Relaxed surfaces of ThSiS4 (I-42d)

Miller indices refer to the conventional cell with roughly a = 8.7 Å, c = 7.4 Å. A slab's termination, or an adsorbate's site, needn't be the most stable one. Unless it was free, the lattice is the bulk crystal's, which may come from another functional.

A (100) slab (24 S, 6 Si and 6 Th atoms), relaxed in PBEsol:
36
Lattice="7.3963 0 0 0 8.6707 0 0 0 27.3862" pbc="T T F"
S 4.105 4.676 7.741
S 5.14 8.33 7.741
S 2.263 1.501 8.793
S 6.982 2.834 8.793
Si 5.505 4.338 9.249
Si 3.741 8.668 9.249
Th 7.271 0.03 9.445
Th 1.975 4.306 9.445
S 6.955 5.861 9.687
S 2.29 7.146 9.687
S 4.97 0.509 10.943
S 4.275 3.827 10.943
S 0.466 0.511 12.162
S 1.383 3.824 12.162
S 6.049 5.887 13.165
S 3.197 7.119 13.165
Si 1.852 0 13.693
Th 5.519 0 13.693
Th 3.727 4.335 13.693
Si 7.393 4.335 13.693
S 3.197 1.552 14.221
S 6.049 2.784 14.221
S 1.383 4.847 15.224
S 0.466 8.159 15.224
S 4.275 4.844 16.444
S 4.97 8.162 16.444
S 2.29 1.525 17.699
S 6.955 2.81 17.699
Th 1.975 4.365 17.941
Th 7.271 8.641 17.941
Si 3.741 0.002 18.137
Si 5.505 4.333 18.137
S 6.982 5.837 18.594
S 2.263 7.169 18.594
S 5.14 0.341 19.645
S 4.105 3.994 19.645

A (310) slab (32 S, 8 Si and 8 Th atoms), relaxed in PBEsol with the first 24 atoms held:
48
Lattice="7.3963 0 0 -3.6982 13.7096 0 0 0 28.1534" pbc="T T F"
S 0.481 4.088 11.613
Si 0 8.226 11.865
Th 3.698 8.226 11.865
S 0.481 12.364 12.118
S -1.368 6.912 12.819
Si 1.849 4.113 13.236
Th 5.547 4.113 13.236
S 3.217 5.736 13.211
S 1.368 9.18 13.179
S 3.217 2.49 13.261
S -2.33 12.756 13.294
S 6.028 1.313 13.653
S 4.179 9.572 14.355
Si 0 0 14.607
Th 3.698 0 14.607
S 0.481 4.138 14.86
S 2.33 12.396 15.561
S 1.368 0.954 15.921
S 5.066 4.53 16.036
S -0.481 7.974 16.003
Si -1.849 9.597 15.978
Th 1.849 9.597 15.978
S -0.481 11.22 15.953
S 2.33 6.797 16.395
S 5.153 2.004 7.742
S 2.13 3.927 8.162
S 0.372 12.107 8.812
Si 3.669 2.764 9.038
Th -0.045 2.643 9.294
S 2.377 1.352 10.072
S 6.896 0.123 10.345
S 5 3.832 10.409
S 3.251 10.701 10.423
Si 1.737 12.238 10.376
S 1.406 7.385 10.533
Th -1.771 12.329 10.547
S -1.4 9.469 10.826
S 4.265 1.348 17.055
Th -0.084 5.473 17.295
Si 3.796 5.591 17.409
S 4.145 9.754 17.547
S 2.321 4.339 18.403
Th 1.875 1.563 18.58
S 5.159 6.446 18.731
Si 5.565 1.369 18.802
S -0.505 3.106 18.815
S 3.377 13.611 18.978
S 4.042 1.376 20.276

A (110) slab (16 S, 4 Si and 4 Th atoms), relaxed in PBEsol:
24
Lattice="7.1601 0 0 -3.3399 6.3334 0 0 0 27.698" pbc="T T F"
S 3.213 4.166 7.836
S 0.021 2.564 8.382
Si 1.887 3.178 9.159
Th 7.153 0.002 9.437
S 2.559 1.222 9.873
S 1.91 4.674 10.738
S -1.591 4.691 10.854
S 6.04 1.256 11.646
Th 3.573 0.006 12.278
Si 5.47 3.183 12.352
S 3.523 2.747 13.053
S -0.336 3.979 13.769
S 1.334 0.813 13.929
S 1.853 5.914 14.645
Si 7.14 0.017 15.346
Th 1.903 3.173 15.42
S 4.37 4.422 16.052
S 0.079 1.524 16.844
S 3.58 1.507 16.96
S 0.89 4.389 17.825
Th 5.483 3.169 18.261
Si 3.557 0.011 18.539
S -1.649 5.731 19.316
S 4.883 0.999 19.862
